Relaxed structures: amorphous Ti71Ta16Zr13 oxide

A learned potential made each cell by melting and quenching, and DFT then relaxed it at 0 K.

A cell of the glass, with its volume free (O69Ta6Ti23Zr4), relaxed in r2SCAN+rVV10:
102
Lattice="10.708 0 0 0 10.708 0 0 0 10.708" pbc="T T T"
O 8.03 8.252 0.055
Ta 1.507 8.274 0.247
Ti 0.361 0.472 0.326
Ti 7.2 6.383 0.608
O 6.777 0.254 0.794
O 2.599 3.697 1.007
Ti 4.416 4.561 0.957
Ti 3.406 10.482 1.02
O 10.218 4.013 1.333
O 0.191 9.317 1.258
O 1.334 6.731 1.388
Ti 1.206 4.767 1.478
O 6.168 7.588 1.457
Ti 7.03 9.211 1.624
O 1.958 0.746 1.729
O 10.12 1.229 1.669
O 3.925 6.067 1.714
O 2.927 8.738 1.652
Ta 6.368 2.009 1.772
O 8.011 2.782 1.969
O 7.737 5.493 2.104
O 4.624 0.697 2.157
O 5.2 3.469 2.168
O 8.522 9.236 2.493
Ti 9.757 2.605 2.724
Ti 2.807 7.045 2.847
O 0.955 2.945 3.214
O 1.931 5.271 3.194
O 9.989 6.69 3.256
Zr 10.339 8.777 3.255
O 5.994 9.433 3.338
Ti 1.659 1.02 3.549
O 6.555 1.377 3.663
Ta 8.485 5.83 3.792
O 0.517 10.521 3.935
Ti 5.081 0.156 3.977
O 7.167 7.151 4.008
O 1.582 8.041 3.977
O 9.255 1.536 4.14
O 4.071 7.563 4.093
O 3.143 10.65 4.147
O 8.945 4.021 4.331
Ti 1.949 4.034 4.639
O 3.687 3.287 4.931
Ti 5.811 7.895 4.852
O 9.49 8.772 5.044
Ti 7.892 2.094 5.097
O 1.669 1.97 5.318
O 6.515 3.477 5.373
Zr 2.815 8.907 5.363
O 2.796 5.609 5.46
O 4.884 9.476 5.51
O 0.52 4.33 5.738
O 5.185 1.04 5.813
O 8.607 6.06 5.954
O 5.556 6.492 6.121
Ta 5.006 2.921 6.218
O 7.696 0.624 6.263
Ti 9.561 4.433 6.355
O 7.001 8.587 6.386
Ti 9.388 8.067 6.634
O 8.795 2.796 6.689
O 2.028 10.096 6.784
Ti 6.224 10.234 6.818
Ti 3.678 5.992 6.875
Ta 1.729 1.195 6.988
O 0.259 7.188 7.043
O 3.463 7.884 7.096
O 4.628 4.404 7.424
Ti 6.853 6.644 7.534
O 0.079 1.343 7.676
O 9.499 9.585 7.676
O 2.833 2.265 8.05
O 4.766 10.194 8.044
Zr 8.865 1.009 8.065
O 5.747 2.252 8.082
O 2.3 5.559 8.056
O 10.144 4.745 8.169
O 6.979 4.977 8.189
O 8.393 7.437 8.278
Ti 0.736 6.165 8.49
O 7.189 10.535 8.598
O 5.586 7.355 8.72
Ti 4.228 8.523 8.862
Ti 5.737 3.888 9.07
O 8.827 2.558 9.441
Ti 9.191 8.763 9.46
Zr 5.659 0.631 9.679
O 0.075 7.742 9.679
O 2.818 7.67 9.687
O 3.993 4.027 9.807
O 9.688 10.592 9.901
Ti 2.647 2.664 9.95
Ta 9.775 4.066 10.066
O 0.882 2.141 10.207
O 0.825 5.027 10.215
O 8.632 5.432 10.338
O 1.916 10.123 10.323
O 3.716 1.319 10.424
O 6.112 2.511 10.535
O 4.671 9.63 10.47
O 5.944 5.188 10.663

A cell of the glass, with its volume free (O66Ta4Ti23Zr5), relaxed in r2SCAN+rVV10:
98
Lattice="10.6138 0 0 0 10.6138 0 0 0 10.6138" pbc="T T T"
O 0.463 2.347 0.085
Ti 4.807 3.865 0.094
O 2.75 3.969 0.119
O 2.165 8.959 0.388
O 1.969 6.457 0.606
Ti 3.458 10.339 0.913
O 6.453 6.803 1.053
Ta 8.957 0.116 1.181
O 5.639 2.759 1.184
O 2.846 1.494 1.358
O 4.396 5.089 1.492
O 0.471 4.776 1.643
O 4.204 7.933 1.624
Ti 2.344 4.878 1.695
O 8.212 9.192 1.829
O 7.884 1.416 1.885
O 8.794 6.463 1.924
O 0.053 0.007 1.969
Ti 2.208 7.817 1.952
O 4.971 0.034 2.098
O 2.677 9.656 2.709
Zr 6.094 1.736 2.858
Ti 9.97 5.342 2.905
Zr 5.059 6.458 2.942
O 0.709 7.856 2.937
O 2.807 6.253 2.971
Ti 2.631 1.89 3.187
O 2.294 3.693 3.198
O 9.153 3.771 3.185
O 6.176 8.348 3.209
Zr 8.097 7.865 3.449
Ti 0.849 9.959 3.548
Ti 4.846 9.546 3.631
O 4.225 1.924 3.827
O 6.831 5.955 3.911
O 1.411 0.921 4.159
O 8.651 1.066 4.289
O 6.698 3.079 4.327
O 0.719 5.575 4.26
O 4.127 7.844 4.334
O 9.762 9.186 4.265
O 6.179 0.151 4.382
O 4.59 5.056 4.463
Ti 8.702 2.873 4.643
O 9.243 6.532 4.603
Zr 2.593 5.01 4.861
Ti 0.451 7.377 5.023
O 1.572 8.935 5.126
Ti 6.347 4.764 5.255
O 4.062 10.054 5.344
O 10.335 2.639 5.517
O 7.598 8.714 5.471
Ti 8.717 10.332 5.45
O 8.168 4.224 5.895
O 2.164 6.729 5.938
O 2.293 3.498 6.135
Ta 3.287 8.391 6.06
Ti 5.613 0.388 6.223
O 10.023 0.133 6.623
Ti 8.979 5.832 6.581
O 6.929 6.154 6.614
O 10.156 7.499 6.66
O 4.554 1.698 6.792
O 7.583 0.738 6.853
O 5.094 4.265 6.863
O 10.48 4.86 6.881
Ti 0.506 3.176 6.967
O 4.683 7.278 6.999
Zr 6.822 8.129 7.265
O 5.604 9.687 7.407
Ti 3.636 3.022 7.571
O 2.757 9.253 7.655
Ti 4.91 5.682 8.042
Ti 8.999 0.521 8.105
O 8.44 9.161 8.07
O 3.177 4.998 8.204
O 1.865 2.402 8.266
O 9.731 2.485 8.305
O 8.751 6.405 8.411
Ti 9.872 8.025 8.553
O 1.162 7.466 8.873
O 0.105 9.813 8.899
Ti 1.805 9.402 9.178
O 4.146 2.641 9.331
O 0.599 4.755 9.34
O 6.648 7.495 9.327
Ti 2.013 5.96 9.429
O 5.774 4.952 9.549
O 3.875 6.929 9.518
O 2.636 0.377 9.826
Ti 10.012 3.543 9.85
O 8.688 0.479 9.962
Ti 2.216 2.176 10.084
O 4.815 9.645 10.324
O 9.358 7.763 10.356
O 8.605 4.616 10.499
Ta 5.136 7.841 10.526
Ta 8.065 6.426 10.567

A cell of the glass, with its volume free (O69Ta6Ti23Zr4), relaxed in r2SCAN+rVV10:
102
Lattice="10.656 0 0 0 10.656 0 0 0 10.656" pbc="T T T"
O 4.157 10.471 0.28
O 4.44 6.196 0.383
O 9.826 7.269 0.476
O 7.6 2.009 0.64
Ti 4.496 4.288 0.699
Zr 8.414 8.777 0.82
O 8.285 4.734 0.886
Ti 0.918 7.478 1.039
Ti 2.429 9.981 0.951
O 6.432 9.376 1.071
Zr 5.912 0.867 1.223
O 7.307 6.892 1.167
Ta 5.393 7.731 1.215
Ta 9.148 3.074 1.432
O 4.787 2.446 1.499
O 0.298 3.687 1.618
O 3.083 4.168 1.786
O 9.157 10.388 1.776
O 3.81 8.361 1.998
O 0.893 8.988 1.977
O 5.764 4.552 2.068
O 1.357 6.234 2.222
O 2.36 0.251 2.506
Ti 7.238 5.484 2.545
Ti 1.431 4.509 2.747
O 9.441 1.897 2.963
O 5.744 6.967 2.994
O 6.825 0.672 3.068
O 8.38 4.025 3.112
O 8.057 8.675 3.175
Ti 4.211 3.193 3.328
Ti 8.59 10.584 3.424
Ti 1.399 9.95 3.734
O 4.377 1.446 3.801
Ti 3.951 7.682 3.906
O 5.367 9.193 3.909
O 2.493 3.435 4.024
O 3.441 5.994 4.193
O 2.388 8.556 4.206
O 0.241 4.463 4.264
O 7.608 6.199 4.34
Ti 6.835 8.043 4.43
O 10.237 10.158 4.382
Ti 9.5 3.119 4.453
Ti 5.48 0.303 4.639
O 5.09 4.104 4.661
O 7.283 9.925 5.233
O 8.736 1.422 5.324
O 1.772 0.164 5.388
O 0.312 2.321 5.386
O 5.043 7.269 5.522
Ti 1.522 3.794 5.72
O 6.102 1.761 5.758
O 8.412 3.901 5.823
O 9.962 6.672 5.814
Ta 4.435 5.435 5.889
O 4.325 10.282 5.953
Zr 10.55 0.562 6.239
Ti 8.367 5.818 6.174
O 2.614 5.163 6.446
O 7.505 7.688 6.384
Ti 7.557 2.237 6.511
O 2.554 2.494 6.632
O 1.593 8.609 6.629
O 6.362 5.372 6.887
Ti 7.707 9.568 6.939
Ti 0.043 7.835 6.978
Ta 2.796 10.132 6.999
O 0.318 4.262 7.113
O 9.594 9.382 7.08
O 4.629 3.748 7.246
O 7.659 0.634 7.603
O 1.296 0.43 7.873
O 6.17 9.234 7.948
O 8.518 5.955 8.032
O 4.427 6.438 8.006
O 9.809 1.534 8.131
Ti 3.448 2.607 8.137
Zr 6.428 7.155 8.189
O 3.922 0.799 8.279
O 7.333 2.953 8.386
O 0.57 6.845 8.397
O 3.436 8.962 8.401
Ti 6.009 4.18 8.466
Ta 0.87 4.99 8.734
O 1.76 3.007 9.129
Ti 4.93 10.065 9.233
Ti 0.67 1.511 9.346
Ti 3.474 7.104 9.436
Ta 8.241 1.241 9.46
O 6.612 5.495 9.596
O 7.891 7.778 9.559
O 4.655 3.483 9.661
O 2.472 5.551 9.651
O 6.268 0.634 9.77
O 10.087 4.885 9.853
O 5.142 8.133 9.892
O 8.741 10.217 9.939
Ti 8.505 6.019 10.037
O 1.408 0.368 10.546
O 9.844 2.113 10.451
O 2.212 8.175 10.565

A cell of the glass, with its volume free (O66Ta4Ti24Zr4), relaxed in r2SCAN+rVV10:
98
Lattice="10.5263 0 0 0 10.5263 0 0 0 10.5263" pbc="T T T"
O 0.136 0.391 0.025
O 6.792 9.46 0.056
O 0.809 3.297 0.292
Ti 5.115 8.477 0.295
O 1.625 5.842 0.437
O 2.475 1.14 0.645
Ta 7.532 4.241 0.713
O 1.829 8.978 0.909
O 6.325 5.691 0.993
O 9.195 5.38 1.212
Ti 4.71 4.684 1.322
O 5.544 1.167 1.385
Ti 2.339 7.25 1.427
Ti 1.156 10.491 1.53
O 8.631 2.917 1.606
O 0.366 7.206 1.846
Ti 10.431 3.37 1.894
Ti 3.75 1.48 2.008
O 3.672 3.247 2.013
O 4.955 8.542 2.134
O 3.785 6.041 2.157
O 6.355 3.747 2.473
O 8.31 7.959 2.539
O 0.414 1.816 2.566
O 7.745 0.13 2.769
Ti 9.475 6.658 2.895
O 2.451 0.382 2.979
O 0.137 9.884 3.143
O 0.785 4.488 3.237
Zr 6.602 1.688 3.263
O 2.527 7.84 3.355
Ti 4.458 7.483 3.478
O 4.668 1.28 3.666
Ta 8.767 9.447 3.745
O 8.571 5.33 3.804
O 5.897 6.305 3.949
Ti 6.965 4.668 4.112
Ti 1.163 0.943 4.261
O 7.991 2.868 4.345
O 10.046 7.772 4.374
Ti 1.246 8.456 4.569
O 2.638 2.226 4.803
Ta 1.774 3.975 4.79
O 5.553 3.424 4.928
O 3.366 4.923 4.992
O 4.884 8.349 4.998
O 9.073 0.354 5.117
O 0.276 2.434 5.141
O 7.516 8.831 5.133
O 6.282 0.905 5.352
O 1.373 10.084 5.391
Ti 4.466 1.755 5.535
Ti 9.047 2.295 5.678
Ti 6.224 7.281 5.718
O 6.839 5.318 5.909
O 1.649 7.424 5.984
Ti 4.89 4.604 6.228
O 1.045 4.655 6.336
Ti 7.381 10.379 6.367
O 3.914 0.458 6.606
O 4.785 6.481 6.79
O 9.571 6.339 6.868
O 4.129 3.104 6.961
O 8.829 3.648 6.969
O 8.143 1.39 7.137
Ta 0.82 6.337 7.303
O 7.24 7.354 7.258
Zr 7.952 5.385 7.731
O 6.507 9.865 7.823
O 3.584 8.607 7.915
O 9.236 9.562 7.952
O 5.853 4.461 8.059
O 2.626 5.773 8.253
Ti 3.657 10.372 8.311
O 10.454 2.023 8.545
Ti 4.091 7.025 8.512
Ti 8.719 2.376 8.588
O 1.867 0.098 8.665
O 0.75 7.77 8.746
O 4.944 1.471 8.907
O 2.632 2.921 9.027
Ti 4.703 3.346 8.974
O 0.272 5.19 8.952
Zr 7.691 8.483 8.995
Ti 0.061 9.5 9.098
O 5.744 7.464 9.328
O 8.217 4.017 9.439
O 8.373 6.555 9.399
Ti 1.928 4.594 9.649
O 7.75 1.327 9.747
Ti 1.351 1.703 9.679
O 4.416 9.98 10.083
Ti 6.11 0.698 10.196
O 3.906 4.714 10.162
O 9.483 8.629 10.307
Zr 10.186 6.674 10.391
O 3.562 7.433 10.441
O 5.92 3.311 10.488

A cell of the glass, with its volume free (O69Ta6Ti23Zr4), relaxed in r2SCAN+rVV10:
102
Lattice="10.7365 0 0 0 10.7365 0 0 0 10.7365" pbc="T T T"
Ta 0.829 5.188 0.071
O 5.104 10.408 0.118
O 1.153 7.058 0.183
O 8.092 3.252 0.643
O 5.74 4.808 0.604
O 0.015 10.548 0.623
O 2.551 0.999 0.741
Zr 9.053 1.085 0.729
Ta 6.035 2.997 0.654
Ti 0.593 8.825 0.907
O 8.109 9.989 1.14
O 0.16 2.376 1.202
O 2.239 4.558 1.17
O 10.116 5.169 1.319
O 6.671 8.219 1.313
O 4.399 2.642 1.473
O 9.617 8.049 1.499
O 6.664 1.195 1.618
Zr 5.368 6.569 1.577
Ti 5.864 9.954 1.792
Ta 8.471 4.542 2.081
O 3.309 6.614 2.216
O 7.415 5.97 2.322
O 1.632 8.793 2.343
Ti 3.314 1.525 2.454
O 4.374 0.194 2.699
Ti 8.476 8.834 2.715
O 9.046 1.551 2.761
O 4.903 8.489 2.849
O 6.853 3.385 2.904
Ti 2.841 4.851 2.923
Ti 0.167 2.557 3.133
Ti 7.305 1.486 3.347
O 1.235 3.889 3.299
O 4.929 5.264 3.288
O 6.859 10.088 3.411
O 1.659 1.297 3.468
O 9.398 3.952 3.628
Ti 2.657 7.76 3.566
O 9.609 9.732 3.71
O 3.632 3.184 3.832
O 2.022 6.03 4.138
O 7.562 7.77 4.07
Ti 5.303 3.809 4.294
O 5.916 1.956 4.575
Ta 5.803 8.553 4.601
O 10.604 2.236 5.019
O 4.066 7.708 4.993
O 1.431 8.171 4.958
O 8.034 0.791 5.165
O 9.964 6.292 5.188
Ti 1.514 1.256 5.382
Ti 9.535 10.34 5.46
O 7.808 5.019 5.616
Zr 9.55 3.927 5.714
Ti 8.193 6.77 5.692
O 5.498 10.017 5.708
O 0.605 10.526 5.676
Ti 0.976 6.672 5.757
O 3.213 0.727 5.967
Ti 6.312 0.841 6.04
O 5.208 4.514 6.059
O 6.276 7.357 6.115
O 8.925 8.729 6.07
O 2.59 5.626 6.636
O 0.281 4.679 6.838
Zr 4.421 6.629 6.824
O 1.746 2.468 6.923
O 5.293 2.075 7.028
O 8.947 2.545 7.099
O 0.531 7.637 7.389
Ti 3.446 1.518 7.543
O 7.15 0.373 7.622
O 8.622 6.842 7.625
O 9.712 10.471 7.582
Ta 1.856 4.259 7.847
Ti 9.79 8.472 7.812
Ta 5.587 3.859 7.967
O 3.545 7.863 8.089
Ti 8.851 1.187 8.242
O 3.598 3.414 8.159
O 7.405 4.215 8.389
O 5.084 5.587 8.422
O 4.453 0.126 8.546
O 2.188 0.958 9.02
Ti 8.475 5.582 8.985
O 2.141 5.668 9.206
Ti 6.264 10.637 9.247
O 10.113 5.118 9.424
O 6.977 9.02 9.372
O 10.082 1.586 9.618
O 5.624 2.635 9.6
O 1.283 3.44 9.654
Ti 2.901 7.392 9.716
O 9.695 8.559 9.655
O 7.701 0.944 9.877
Ti 3.306 10.645 10.12
O 2.292 9.168 10.295
Ti 1.022 1.756 10.385
O 7.832 6.51 10.385
Ti 8.143 8.299 10.643
O 4.359 7.208 10.661

A cell of the glass, with its volume free (O69Ta6Ti23Zr4), relaxed in r2SCAN+rVV10:
102
Lattice="10.5516 0 0 0 10.5516 0 0 0 10.5516" pbc="T T T"
O 10.097 0.198 0.091
O 9.691 6.782 0.333
Zr 1.069 1.924 0.389
O 10.345 3.781 0.373
O 5.163 5.089 0.381
O 5.096 2.396 0.698
O 6.981 10.54 0.689
O 8.267 2.126 0.832
O 2.689 3.138 1.129
O 6.836 7.652 1.062
O 1.302 9.049 1.099
Ti 2.867 9.925 1.201
Ti 5.793 9.096 1.309
Ti 8.754 0.301 1.387
O 1.441 5.742 1.424
O 9.061 8.966 1.457
O 8.083 5.062 1.571
Ta 8.589 7.123 1.865
O 3.862 8.364 1.856
O 4.508 0.191 1.995
O 10.387 1.881 2.042
Ti 9.195 3.575 2.001
O 2.136 0.934 2.136
Ti 3.992 2.076 2.239
Zr 6.416 4.861 2.911
O 10.187 7.129 2.93
O 4.809 3.599 2.987
O 6.464 1.216 3.116
O 10.359 4.301 3.136
O 8.957 0.311 3.247
O 5.987 8.936 3.151
Ta 1.114 5.694 3.305
O 7.861 3.259 3.448
O 4.84 6.175 3.505
O 7.553 6.608 3.492
Ti 3.958 7.829 3.58
Ti 0.48 1.062 3.651
O 2.175 7.407 3.682
O 2.501 4.584 3.911
O 0.869 9.921 3.858
Ti 5.287 10.404 4.005
O 4.062 1.409 4.099
Ta 7.824 1.432 4.344
Ti 0.52 8.288 4.639
O 3.992 9.281 4.69
Ti 4.126 4.828 4.765
O 1.598 1.942 4.916
O 9.769 1.924 4.881
O 9.306 8.573 4.904
O 6.128 4.597 5.026
O 0.439 6.293 5.098
Ti 8.248 7.138 5.231
O 6.704 0.043 5.303
O 8.7 5.239 5.46
Ti 3.35 1.836 5.714
O 3.645 5.983 6.037
O 3.846 3.497 6.113
O 7.245 2.203 6.169
Ti 7.484 4.102 6.175
O 6.904 7.684 6.174
O 1.322 8.64 6.263
Ti 0.408 2.184 6.496
O 4.692 0.93 6.756
Zr 10.328 5.351 6.83
O 10.388 0.574 6.946
O 1.412 3.954 6.924
O 9.463 3.361 7.04
O 2.253 1.332 7.228
O 9.137 7.14 7.171
O 8.274 9.981 7.207
Ta 6.692 0.583 7.331
O 1.487 6.345 7.445
Ti 2.886 5.066 7.485
O 7.358 4.735 7.811
Ti 7.801 8.169 7.877
O 6.047 9.381 7.889
Ta 1.874 8.203 7.99
O 3.357 9.492 8.116
O 3.546 7.087 8.429
Ti 9.645 0.095 8.532
Ta 3.575 0.906 8.525
O 4.624 4.658 8.485
O 8 1.37 8.71
Ti 4.859 8.278 8.801
O 0.668 9.523 8.809
O 10.013 5.121 8.871
O 6.401 7.062 8.906
O 5.548 1.138 8.957
O 0.061 1.975 9.058
Zr 9.062 3.354 9.144
O 3.32 2.647 9.174
Ti 6.105 5.195 9.282
O 8.849 8.932 9.293
O 2.281 4.939 9.549
O 1.117 7.37 9.67
O 7.058 3.584 9.874
O 2.575 0.47 10.204
Ti 0.683 5.647 10.32
O 4.618 9.183 10.33
Ti 6.592 1.82 10.447
Ti 3.7 4.042 10.362
Ti 10.453 8.655 10.505
